Relaxed structures from a DFT study of interstitial H in amorphous InGaZnO4 of low density (5.24 g/cm³)

They can include metastable forms and reference structures, such as a clean host or a free molecule. Learned potentials proposed many of the starting structures, and made any amorphous part.

A periodic cell (Ga24HIn24O96Zn24, charge +1), relaxed in r2SCAN:
169
Lattice="13.4327 0 0 0 13.4327 0 0 0 13.4327" pbc="T T T"
O 3.037 0.287 0.079
O 3.92 6.193 0.132
O 1.693 2.812 0.375
Zn 7.485 3.852 0.534
Zn 7.198 12.422 0.47
Ga 3.408 2.059 0.589
In 5.826 6.913 0.742
In 1.548 9.87 0.699
O 13.221 5.182 0.954
O 10.012 8.438 1.037
In 9.669 6.397 1.053
O 12.949 9.676 1.17
Ga 8.513 9.426 1.323
In 4.195 12.648 1.461
Ga 1 3.977 1.635
In 13.071 7.247 1.652
O 7.217 8.157 1.691
O 3.044 10.806 1.684
O 8.286 5.192 1.8
Zn 3.017 6.556 1.791
O 4.257 1.392 2.068
O 6.448 13.139 2.138
O 7.052 2.822 2.155
O 1.599 7.895 2.156
O 2.278 4.897 2.546
Zn 11.677 4.23 2.641
O 11.241 6.117 2.554
Ga 5.987 1.502 2.673
O 13.205 3.098 2.715
O 4.713 7.363 2.698
O 8.409 10.579 2.723
O 5.532 10.402 2.844
Ga 12.484 10.081 2.881
Ga 6.06 8.653 3.033
O 10.169 3.31 3.283
Ga 3.774 10.604 3.383
In 8.149 4.017 3.502
O 12.434 8.286 3.471
O 11.226 11.104 3.637
O 3.495 12.465 3.581
O 0.686 10.659 3.705
In 6.944 11.773 3.653
Zn 1.55 8.597 3.892
Ga 10.97 7.255 4.036
O 9.314 8.003 4.009
O 0.075 0.227 4.082
Ga 0.069 2.069 4.224
Zn 1.605 12.53 4.23
Zn 2.217 4.489 4.396
In 9.553 10.094 4.444
O 5.917 1.228 4.496
O 3.383 9.265 4.545
O 6.998 5.285 4.637
Zn 11.913 12.672 4.61
H 0.535 10.469 4.657
Ga 10.303 2.246 4.758
O 1.688 2.666 4.806
O 6.354 8.278 4.797
O 10.341 0.392 4.96
Zn 7.857 7.002 4.98
In 4.478 7.396 5.029
Zn 4.445 13.383 5.038
O 8.505 2.673 5.179
O 4.034 5.364 5.32
O 8.367 11.65 5.261
O 5.653 11.886 5.346
O 12.062 2.589 5.364
O 11.393 6.77 5.749
O 0.988 8.773 5.671
Ga 7.03 1.833 5.832
O 1.195 5.556 5.75
O 2.085 11.693 5.935
Zn 5.898 4.846 6.106
In 13.365 7.121 6.154
O 10.29 9.559 6.313
O 12.356 11.789 6.367
Zn 1.96 1.893 6.534
Ga 7.024 11.99 6.523
Ga 9.523 0.15 6.577
O 3.646 0.714 6.578
In 2.691 9.762 6.642
O 7.671 0.365 6.785
O 8.466 6.746 6.754
O 5.964 2.935 6.899
In 2.824 5.294 7.033
Zn 10.085 7.719 6.994
O 3.622 7.819 6.966
O 0.489 0.946 7.325
Ga 11.049 10.894 7.262
In 0.67 12.227 7.345
O 10.126 1.765 7.419
In 12.3 2.248 7.427
O 3.023 3.287 7.465
Ga 4.425 2.129 7.571
O 5.766 5.652 7.932
O 10.011 12.332 7.855
O 7.058 11.298 8.147
O 13.007 7.504 8.215
O 1.142 10.121 8.177
O 3.928 10.911 8.208
Zn 3.584 12.888 8.184
In 7.479 6.994 8.513
O 12.871 3.921 8.558
O 2.232 6.007 8.832
O 11.539 9.976 8.806
Zn 6.341 4.076 8.913
O 9.478 7.942 8.945
Ga 13.207 9.177 8.94
Ga 9.185 2.148 8.96
In 4.209 7.354 8.986
O 6.033 8.347 9.036
Zn 5.673 10.243 9.034
O 4.376 1.061 9.057
O 1.784 12.631 9.075
In 0.074 5.782 9.24
Zn 8.361 12.124 9.194
O 12.13 1.553 9.472
O 7.529 2.677 9.508
Zn 10.941 13.365 9.601
Zn 0.367 0.462 9.734
In 2.489 10.648 9.833
O 9.062 0.442 9.884
Ga 10.101 9.396 9.879
O 12.483 12.376 10.008
O 10.062 3.291 10.087
Ga 11.883 3.396 10.132
O 8.145 5.738 10.125
O 5.086 3.895 10.322
O 3.388 8.851 10.315
O 11.719 5.479 10.359
O 9.241 10.921 10.427
Zn 2.535 5.089 10.571
In 9.963 6.544 10.721
O 0.248 9.48 10.709
O 6.079 11.04 10.791
In 4.28 2.091 10.851
O 2.394 3.22 10.938
O 4.015 6.378 10.918
Zn 8.382 4.058 10.982
O 0.843 6.02 11.214
O 3.295 12.048 11.246
O 10.575 8.442 11.347
In 7.722 1.152 11.437
O 5.713 0.615 11.487
O 1.005 0.818 11.555
In 12.712 11.18 11.614
Ga 5.086 12.336 11.591
O 12.85 3.397 11.761
Zn 0.713 7.882 11.769
Ga 1.051 2.606 12.014
Ga 3.743 7.925 11.988
In 4.904 4.843 12.17
Ga 9.29 11.37 12.218
Ga 1.999 12.896 12.274
O 8.053 2.89 12.42
In 12.459 5.43 12.406
Zn 6.251 9.988 12.393
O 8.482 12.988 12.62
O 10.316 5.661 12.687
O 11.004 10.94 12.73
O 5.326 8.434 12.781
O 2.2 8.451 12.828
O 0.947 11.493 12.799
O 4.51 2.883 12.866
O 6.656 5.394 13.067
O 12.652 7.508 13.058
Zn 11.301 8.975 13.101
O 8.023 10.419 13.264
O 5.419 11.81 13.368

A periodic cell (Ga24HIn24O96Zn24, charge +1), relaxed in HSE06:
169
Lattice="13.4327 0 0 0 13.4327 0 0 0 13.4327" pbc="T T T"
O 3.037 0.28 0.101
O 3.889 6.219 0.1
O 1.705 2.809 0.381
Zn 7.488 3.838 0.535
Zn 7.199 12.41 0.484
Ga 3.416 2.051 0.592
In 5.785 6.937 0.729
In 1.561 9.876 0.704
O 13.239 5.182 0.928
In 9.695 6.364 1.043
O 9.975 8.4 1.025
O 12.972 9.702 1.153
Ga 8.489 9.399 1.32
In 4.192 12.645 1.469
Ga 0.992 3.969 1.629
In 13.084 7.225 1.645
O 7.191 8.141 1.692
O 3.05 10.803 1.694
O 8.353 5.137 1.79
Zn 3.013 6.544 1.792
O 4.277 1.378 2.058
O 7.054 2.802 2.159
O 1.587 7.884 2.155
O 6.457 13.116 2.16
O 2.264 4.892 2.542
Zn 11.655 4.202 2.642
O 11.255 6.097 2.555
Ga 5.997 1.482 2.681
O 13.198 3.092 2.703
O 4.698 7.347 2.684
O 8.417 10.555 2.713
Ga 12.487 10.078 2.855
O 5.536 10.37 2.863
Ga 6.04 8.615 3.04
O 10.161 3.263 3.27
O 12.427 8.283 3.425
Ga 3.784 10.598 3.389
In 8.157 3.987 3.492
O 11.231 11.089 3.624
In 6.952 11.733 3.648
O 3.501 12.456 3.58
O 0.677 10.648 3.703
Zn 1.544 8.61 3.884
O 0.071 0.223 4.046
Ga 10.986 7.248 4.026
O 9.332 7.994 4.025
Ga 0.062 2.06 4.211
Zn 1.598 12.516 4.204
Zn 2.196 4.502 4.392
In 9.567 10.081 4.43
O 5.916 1.242 4.501
O 3.374 9.264 4.548
O 7.039 5.25 4.641
Zn 11.912 12.663 4.598
H 0.525 10.459 4.65
Ga 10.306 2.228 4.754
O 1.677 2.674 4.779
O 6.336 8.238 4.798
O 10.346 0.383 4.979
Zn 7.862 6.982 4.986
Zn 4.465 13.376 5.037
In 4.46 7.428 5.084
O 8.517 2.66 5.182
O 8.362 11.606 5.238
O 5.677 11.888 5.336
O 12.058 2.586 5.355
O 4.036 5.406 5.355
O 11.418 6.789 5.742
O 0.979 8.771 5.668
Ga 7.041 1.827 5.83
O 1.2 5.574 5.761
O 2.064 11.685 5.923
Zn 5.909 4.842 6.101
In 13.374 7.129 6.175
O 10.296 9.575 6.303
O 12.357 11.796 6.373
Zn 1.981 1.889 6.494
Ga 7.051 11.983 6.506
Ga 9.546 0.173 6.603
O 3.658 0.709 6.578
In 2.657 9.777 6.649
O 7.693 0.355 6.764
O 8.46 6.768 6.768
O 5.969 2.922 6.893
In 2.81 5.27 7.039
Zn 10.079 7.737 6.983
O 3.617 7.879 6.996
O 0.476 0.954 7.223
Ga 11.05 10.9 7.258
In 0.671 12.26 7.319
O 10.145 1.775 7.437
In 12.32 2.259 7.416
O 3.032 3.278 7.439
Ga 4.433 2.126 7.56
O 5.792 5.66 7.925
O 10.022 12.339 7.862
O 7.066 11.314 8.137
O 13.029 7.521 8.225
O 1.141 10.136 8.2
O 3.919 10.937 8.211
Zn 3.572 12.915 8.206
O 12.866 3.934 8.547
In 7.481 7.001 8.523
O 2.217 6.001 8.814
O 11.533 9.984 8.802
Zn 6.353 4.099 8.922
O 9.475 7.953 8.948
Ga 9.196 2.156 8.968
In 4.199 7.387 8.993
O 6.028 8.349 9.026
Ga 13.202 9.198 8.958
Zn 5.684 10.255 9.018
O 4.363 1.093 9.062
O 1.749 12.648 9.059
In 0.06 5.793 9.236
Zn 8.38 12.118 9.191
O 12.161 1.552 9.449
O 7.552 2.705 9.498
Zn 10.94 13.389 9.633
Zn 0.347 0.429 9.799
In 2.507 10.67 9.819
O 9.053 0.453 9.892
Ga 10.101 9.4 9.879
O 10.09 3.271 10.1
Ga 11.904 3.392 10.123
O 8.161 5.749 10.133
O 12.446 12.391 10.121
O 5.119 3.91 10.349
O 3.362 8.861 10.316
O 11.717 5.482 10.352
O 9.232 10.913 10.441
Zn 2.517 5.114 10.567
In 9.972 6.548 10.711
O 0.192 9.484 10.734
In 4.301 2.118 10.849
O 6.048 11.049 10.789
O 4.009 6.388 10.903
O 2.415 3.242 10.951
Zn 8.41 4.047 10.97
O 0.823 6.04 11.198
O 3.285 12.078 11.231
O 10.559 8.435 11.339
O 5.725 0.625 11.466
In 7.732 1.145 11.455
O 1.025 0.834 11.582
Ga 5.078 12.356 11.592
O 12.873 3.407 11.744
In 12.707 11.171 11.684
Zn 0.69 7.896 11.784
Ga 1.073 2.621 12.02
Ga 3.723 7.922 11.988
In 4.889 4.852 12.179
Ga 9.282 11.359 12.23
Ga 2.002 12.902 12.293
O 8.056 2.884 12.413
In 12.46 5.429 12.395
Zn 6.24 9.995 12.382
O 8.48 12.979 12.628
O 10.331 5.662 12.672
O 5.31 8.44 12.763
O 2.188 8.473 12.821
O 10.984 10.917 12.753
O 0.958 11.502 12.817
O 4.497 2.889 12.864
O 6.609 5.387 13.122
O 12.637 7.498 13.075
Zn 11.266 8.944 13.1
O 8.008 10.41 13.27
O 5.409 11.837 13.368

A periodic cell (Ga24HIn24O96Zn24, charge -1), relaxed in r2SCAN:
169
Lattice="13.4327 0 0 0 13.4327 0 0 0 13.4327" pbc="T T T"
O 3.167 0.316 0.013
O 3.896 6.119 0.249
O 1.749 2.761 0.336
Zn 7.194 12.476 0.446
Ga 3.483 2.071 0.586
Zn 7.317 3.867 0.562
In 5.751 6.977 0.739
O 12.836 9.851 0.791
O 13.032 4.873 0.908
O 9.884 8.363 0.875
In 1.549 9.88 0.863
In 9.59 6.337 0.955
Ga 8.477 9.442 1.26
In 4.216 12.629 1.434
O 3.317 10.678 1.515
Ga 0.956 3.814 1.613
O 7.219 8.145 1.67
O 8.224 5.169 1.782
In 13.159 6.869 1.848
Zn 2.995 6.51 1.901
O 4.228 1.38 2.1
O 6.439 13.13 2.119
O 6.958 2.838 2.192
O 1.576 7.893 2.153
Zn 11.666 4.149 2.529
O 2.146 4.843 2.531
O 11.075 6.048 2.494
Ga 12.506 10.14 2.598
O 8.478 10.623 2.642
Ga 5.95 1.475 2.711
O 13.157 2.903 2.657
O 4.727 7.369 2.729
O 5.637 10.344 2.859
O 0.85 10.601 2.998
Ga 6.129 8.592 3.073
O 10.147 3.21 3.158
O 12.313 8.368 3.209
Ga 3.849 10.525 3.28
In 8.166 3.999 3.483
O 11.296 11.112 3.525
O 3.496 12.374 3.507
H 13.404 5.807 3.573
In 6.971 11.764 3.631
Zn 1.409 8.832 3.835
Ga 10.957 7.283 3.916
O 0.084 0.112 4.003
O 9.303 8.047 3.989
Zn 1.485 12.192 4.014
Ga 0.032 1.932 4.211
Zn 1.249 4.724 4.275
In 9.631 10.124 4.36
O 5.92 1.096 4.5
O 3.36 9.28 4.507
Ga 10.287 2.172 4.649
Zn 11.911 12.626 4.576
O 7.161 5.255 4.74
O 1.489 2.842 4.804
O 6.404 8.277 4.842
O 10.335 0.338 4.982
Zn 7.914 7.008 4.997
Zn 4.366 13.245 5.045
O 8.511 2.588 5.104
In 4.481 7.505 5.105
O 8.376 11.6 5.213
O 12.003 2.547 5.296
O 5.669 11.832 5.34
O 4.278 5.521 5.539
O 0.952 8.832 5.647
O 11.38 6.885 5.667
Ga 7.03 1.784 5.794
O 2.097 11.702 5.818
O 1.083 5.575 6.002
In 13.32 7.229 6.172
Zn 6.056 4.897 6.258
O 10.321 9.633 6.274
Zn 2.038 1.965 6.406
O 12.33 11.869 6.375
Ga 7.06 11.962 6.489
Ga 9.558 0.206 6.636
O 3.676 0.741 6.555
In 2.639 9.818 6.605
O 7.696 0.335 6.773
O 6.013 2.924 6.821
O 8.497 6.834 6.799
Zn 10.092 7.822 6.934
O 0.497 0.988 7.009
In 2.86 5.215 6.974
O 3.658 8.006 7.024
In 0.709 12.33 7.192
Ga 11.06 10.941 7.263
In 12.322 2.222 7.353
O 10.123 1.824 7.459
Ga 4.512 2.158 7.544
O 3.057 3.254 7.484
O 10.025 12.36 7.896
O 5.93 5.685 8.092
O 7.088 11.272 8.118
O 1.115 10.17 8.185
O 3.906 11.028 8.196
Zn 3.573 12.983 8.215
O 12.992 7.559 8.262
O 12.901 3.893 8.514
In 7.51 7.1 8.554
O 2.297 6.003 8.791
O 11.561 10.049 8.812
Ga 9.2 2.161 9.022
In 4.22 7.38 8.983
O 9.499 8.04 8.975
Ga 13.213 9.232 9.027
Zn 5.63 10.304 9.004
O 1.702 12.705 9.001
O 4.41 1.12 9.051
O 6.032 8.411 9.091
In 0.125 5.784 9.176
Zn 8.336 12.142 9.198
Zn 6.676 4.315 9.307
O 12.183 1.47 9.388
O 7.528 2.6 9.551
Zn 10.936 13.303 9.723
In 2.457 10.729 9.788
Zn 0.295 0.327 9.863
O 9.081 0.432 9.907
Ga 10.182 9.475 9.939
Ga 11.966 3.319 10.07
O 8.244 5.642 10.086
O 10.147 3.209 10.201
O 11.756 5.456 10.299
O 3.393 8.952 10.263
O 5.13 4.013 10.374
O 9.204 10.926 10.439
O 12.407 12.379 10.406
Zn 2.542 5.176 10.579
In 10.055 6.612 10.556
O 6.082 11.105 10.747
In 4.351 2.185 10.829
O 0.224 9.505 10.804
O 2.468 3.302 10.951
O 3.975 6.485 10.967
O 3.316 12.149 11.134
O 0.821 6.055 11.187
O 10.785 8.428 11.307
In 7.729 1.275 11.411
Zn 8.893 4.224 11.422
O 5.734 0.693 11.472
Ga 5.103 12.42 11.534
O 1.084 0.849 11.554
O 12.908 3.367 11.691
Zn 0.636 7.887 11.899
Ga 3.679 8.092 11.932
Ga 1.126 2.626 11.981
In 12.727 11.123 11.984
In 4.854 4.915 12.219
Ga 9.229 11.428 12.217
Ga 2.07 12.927 12.271
In 12.442 5.376 12.357
Zn 6.179 10.061 12.382
O 8.115 2.922 12.536
O 10.171 5.539 12.522
O 8.451 13.063 12.592
O 2.167 8.522 12.842
O 5.269 8.488 12.763
O 10.858 10.921 12.803
O 4.591 2.921 12.894
O 1.079 11.557 12.902
O 6.644 5.474 13.058
O 12.654 7.316 13.239
Zn 11.348 8.894 13.166
O 7.945 10.468 13.24
O 5.434 11.864 13.295

A periodic cell (Ga24HIn24O96Zn24, charge -1), relaxed in HSE06:
169
Lattice="13.4327 0 0 0 13.4327 0 0 0 13.4327" pbc="T T T"
O 3.134 0.293 0.053
O 3.843 6.193 0.174
O 1.747 2.755 0.334
Zn 7.194 12.469 0.45
Ga 3.473 2.05 0.588
Zn 7.33 3.851 0.564
In 5.717 6.996 0.724
O 12.828 9.847 0.797
O 13.034 4.87 0.899
O 9.859 8.346 0.873
In 1.534 9.888 0.866
In 9.613 6.327 0.958
Ga 8.456 9.424 1.257
In 4.211 12.618 1.444
O 3.296 10.682 1.53
Ga 0.949 3.809 1.602
O 7.196 8.138 1.664
O 8.282 5.127 1.765
In 13.152 6.861 1.846
Zn 2.983 6.51 1.879
O 4.252 1.364 2.084
O 6.449 13.108 2.135
O 6.971 2.822 2.198
O 1.555 7.881 2.152
Zn 11.67 4.144 2.527
O 2.153 4.831 2.504
O 11.079 6.048 2.499
O 13.157 2.89 2.641
Ga 12.503 10.128 2.597
O 8.475 10.597 2.64
Ga 5.966 1.459 2.707
O 4.716 7.352 2.688
O 5.622 10.322 2.874
O 0.843 10.593 2.998
Ga 6.096 8.565 3.062
O 10.156 3.196 3.156
O 12.318 8.358 3.206
Ga 3.84 10.518 3.288
In 8.18 3.984 3.47
H 13.378 5.778 3.549
O 11.295 11.096 3.525
O 3.497 12.366 3.512
In 6.973 11.726 3.622
Zn 1.393 8.828 3.834
Ga 10.974 7.274 3.925
O 0.079 0.109 4
O 9.326 8.043 4.006
Zn 1.483 12.19 4.003
Ga 0.028 1.927 4.196
Zn 1.274 4.711 4.255
In 9.636 10.113 4.354
O 5.926 1.111 4.495
O 3.353 9.269 4.512
Ga 10.296 2.168 4.645
Zn 11.909 12.614 4.575
O 7.201 5.234 4.736
O 1.49 2.828 4.774
O 6.387 8.252 4.823
O 10.349 0.342 4.994
Zn 7.915 7.002 4.997
Zn 4.397 13.256 5.031
O 8.527 2.581 5.1
In 4.479 7.542 5.167
O 8.377 11.575 5.188
O 12.009 2.546 5.296
O 5.696 11.845 5.332
O 4.296 5.568 5.586
O 11.399 6.888 5.675
O 0.946 8.811 5.652
Ga 7.047 1.78 5.783
O 2.067 11.686 5.821
O 1.124 5.602 5.962
In 13.33 7.213 6.19
Zn 6.083 4.889 6.256
O 10.327 9.649 6.27
Zn 2.049 1.968 6.378
O 12.344 11.867 6.386
O 3.681 0.742 6.541
Ga 7.091 11.964 6.473
Ga 9.582 0.229 6.648
In 2.592 9.819 6.61
O 7.723 0.333 6.752
O 6.02 2.905 6.803
O 8.487 6.875 6.802
Zn 10.092 7.838 6.932
O 0.495 1.013 6.993
In 2.858 5.217 6.979
O 3.649 8.054 7.057
In 0.71 12.368 7.179
In 12.335 2.25 7.349
Ga 11.07 10.942 7.267
O 3.069 3.262 7.447
O 10.142 1.836 7.475
Ga 4.515 2.162 7.522
O 10.049 12.372 7.892
O 5.992 5.656 8.089
O 7.112 11.295 8.107
O 1.132 10.162 8.232
O 3.925 11.047 8.193
Zn 3.579 13.004 8.208
O 13.01 7.564 8.266
O 12.886 3.922 8.508
In 7.51 7.089 8.559
O 2.271 6.006 8.775
O 11.552 10.038 8.812
O 4.403 1.151 9.041
Ga 9.216 2.165 9.036
In 4.189 7.441 9.012
O 9.494 8.031 8.985
Ga 13.21 9.237 9.047
Zn 5.668 10.314 8.986
O 1.703 12.713 8.974
O 6.026 8.405 9.062
In 0.107 5.803 9.195
Zn 8.378 12.144 9.185
Zn 6.701 4.32 9.342
O 12.212 1.487 9.375
O 7.548 2.592 9.561
Zn 10.96 13.334 9.729
In 2.512 10.752 9.767
Zn 0.313 0.328 9.877
O 9.099 0.441 9.915
Ga 10.171 9.466 9.944
Ga 11.984 3.32 10.066
O 8.254 5.649 10.114
O 10.171 3.208 10.204
O 11.749 5.473 10.312
O 3.357 8.956 10.3
O 5.152 4.019 10.408
O 9.2 10.919 10.444
O 12.416 12.396 10.421
Zn 2.53 5.186 10.56
In 10.047 6.614 10.568
O 6.043 11.109 10.748
In 4.357 2.202 10.817
O 0.121 9.474 10.839
O 2.474 3.31 10.945
O 3.968 6.487 10.943
O 3.298 12.165 11.144
O 0.81 6.06 11.188
O 10.718 8.424 11.331
In 7.724 1.27 11.406
Zn 8.945 4.205 11.445
O 5.728 0.7 11.453
Ga 5.089 12.432 11.539
O 1.102 0.858 11.559
O 12.925 3.378 11.679
Zn 0.611 7.888 11.922
Ga 1.14 2.633 11.978
Ga 3.654 8.056 11.968
In 12.714 11.129 11.981
In 4.824 4.912 12.231
Ga 9.223 11.424 12.219
Ga 2.053 12.923 12.292
In 12.44 5.373 12.358
Zn 6.168 10.068 12.376
O 8.117 2.906 12.529
O 10.182 5.529 12.532
O 8.439 13.057 12.582
O 5.258 8.492 12.749
O 2.142 8.541 12.848
O 10.856 10.928 12.797
O 4.55 2.918 12.886
O 1.053 11.559 12.909
O 6.58 5.451 13.118
Zn 11.328 8.892 13.174
O 7.938 10.466 13.244
O 12.629 7.301 13.252
O 5.423 11.885 13.298

A periodic cell (Ga24HIn24O96Zn24, charge -1), relaxed in r2SCAN:
169
Lattice="13.4327 0 0 0 13.4327 0 0 0 13.4327" pbc="T T T"
O 3.785 6.297 0.146
O 3.128 0.333 0.316
O 1.668 2.815 0.399
Zn 7.147 12.474 0.449
Zn 7.328 3.83 0.575
Ga 3.395 2.156 0.715
In 5.716 7.031 0.76
O 13.24 5.182 0.855
In 9.634 6.317 0.88
O 9.836 8.36 0.912
O 12.797 9.631 0.941
In 1.502 9.875 0.916
Ga 8.396 9.434 1.315
In 4.224 12.393 1.405
In 13.033 7.229 1.559
O 3.312 10.519 1.583
Ga 0.969 4.004 1.653
O 8.412 5.034 1.737
O 7.158 8.161 1.801
Zn 2.96 6.516 1.909
O 6.196 13.182 2.058
O 6.979 2.775 2.199
O 1.505 7.824 2.225
O 4.054 1.997 2.413
O 2.386 4.735 2.513
O 11.192 6.127 2.473
Zn 11.636 4.246 2.649
O 4.674 7.298 2.645
O 8.412 10.749 2.588
O 13.159 3.114 2.698
Ga 12.505 10.144 2.712
Ga 5.815 1.551 2.769
O 5.584 10.332 2.941
O 0.851 10.609 3.05
Ga 5.958 8.536 3.169
O 10.19 3.217 3.256
O 12.355 8.359 3.328
Ga 3.793 10.506 3.385
In 8.198 3.934 3.476
O 11.272 11.147 3.545
O 3.472 12.38 3.48
In 6.859 11.848 3.635
Zn 3.207 3.407 3.712
O 0.025 0.157 3.902
Ga 10.907 7.34 3.917
O 9.252 8.114 3.949
Zn 1.395 8.789 3.892
H 5.214 4.667 3.981
Zn 1.44 12.269 4.009
Ga 0.082 1.991 4.144
In 9.562 10.198 4.317
O 5.969 0.927 4.486
O 1.781 2.466 4.587
O 4.759 4.101 4.622
O 7.194 5.263 4.648
O 3.31 9.243 4.566
Zn 11.915 12.67 4.596
Ga 10.316 2.166 4.735
O 6.191 8.137 4.921
O 10.324 0.33 5.024
Zn 7.841 7.045 4.959
O 8.495 2.532 5.12
Zn 4.27 13.168 5.126
O 8.289 11.621 5.175
O 12.078 2.519 5.311
In 4.28 7.388 5.389
O 5.586 11.77 5.393
O 11.292 6.901 5.655
O 0.947 8.838 5.709
Ga 7.021 1.686 5.798
O 2.098 11.8 5.819
Zn 6.143 4.694 6.16
O 10.321 9.686 6.215
In 13.185 7.348 6.267
Zn 2.049 1.945 6.404
O 12.355 11.906 6.386
Ga 7.014 11.906 6.504
O 3.704 0.751 6.614
In 2.614 9.935 6.634
Ga 9.531 0.198 6.669
In 2.735 5.385 6.693
O 0.649 5.573 6.721
O 8.439 6.891 6.741
O 7.673 0.266 6.818
O 6.093 2.812 6.898
Zn 10.009 7.895 6.905
O 0.522 0.999 7.001
O 3.088 3.404 7.203
O 3.79 8.368 7.213
Ga 11.059 10.972 7.235
In 0.716 12.367 7.264
In 12.333 2.19 7.388
O 10.112 1.826 7.458
Ga 4.473 2.251 7.529
O 6.025 5.529 7.912
O 10.013 12.357 7.911
O 7.121 11.16 8.104
O 1.086 10.268 8.207
O 3.894 11.141 8.332
Zn 3.563 13.071 8.324
O 12.889 7.668 8.359
In 7.436 7.048 8.502
O 12.966 3.759 8.588
O 2.497 6.038 8.7
O 11.508 10.13 8.821
In 0.187 5.745 8.898
O 9.442 8.065 8.898
Ga 9.197 2.14 9.038
Ga 13.167 9.333 9.045
Zn 5.605 10.248 8.969
O 4.286 1.282 9.079
In 4.075 7.495 9.096
O 1.684 12.762 9.089
Zn 6.655 4.252 9.244
O 5.994 8.344 9.179
Zn 8.278 12.133 9.211
O 12.152 1.42 9.42
O 7.525 2.565 9.572
Zn 10.911 13.271 9.727
O 9.051 0.406 9.916
Ga 10.09 9.496 9.873
In 2.426 10.771 9.879
Zn 0.284 0.36 9.981
O 8.249 5.633 10.044
Ga 11.958 3.323 10.091
O 10.14 3.183 10.217
O 11.774 5.438 10.178
O 5.191 4.019 10.448
In 10.081 6.598 10.434
O 3.285 8.978 10.443
Zn 2.538 5.183 10.462
O 9.189 10.964 10.465
O 12.393 12.409 10.474
O 6.071 11.122 10.694
O 0.244 9.636 10.806
In 4.337 2.223 10.898
O 2.454 3.347 10.988
O 0.813 6.105 10.99
O 3.95 6.478 10.993
O 10.641 8.45 11.248
O 3.255 12.18 11.305
In 7.711 1.268 11.417
Zn 8.884 4.232 11.393
O 5.703 0.68 11.485
Ga 5.082 12.401 11.516
O 1.113 0.884 11.671
O 12.88 3.381 11.735
Zn 0.656 7.92 11.715
Ga 1.117 2.686 12.035
In 12.723 11.162 12.019
Ga 3.607 7.976 12.11
In 12.499 5.43 12.231
In 4.795 4.934 12.259
Zn 6.201 10.013 12.277
Ga 9.216 11.413 12.254
O 8.096 2.931 12.516
O 10.202 5.543 12.451
Ga 2.053 12.981 12.471
O 8.432 13.051 12.632
O 5.248 8.51 12.78
O 2.037 8.494 12.906
O 10.865 10.925 12.86
O 4.514 2.919 12.958
O 12.54 7.416 12.965
Zn 11.193 8.929 13.071
O 1.001 11.62 13.086
O 6.557 5.444 13.195
O 7.935 10.406 13.22
O 5.437 11.783 13.253
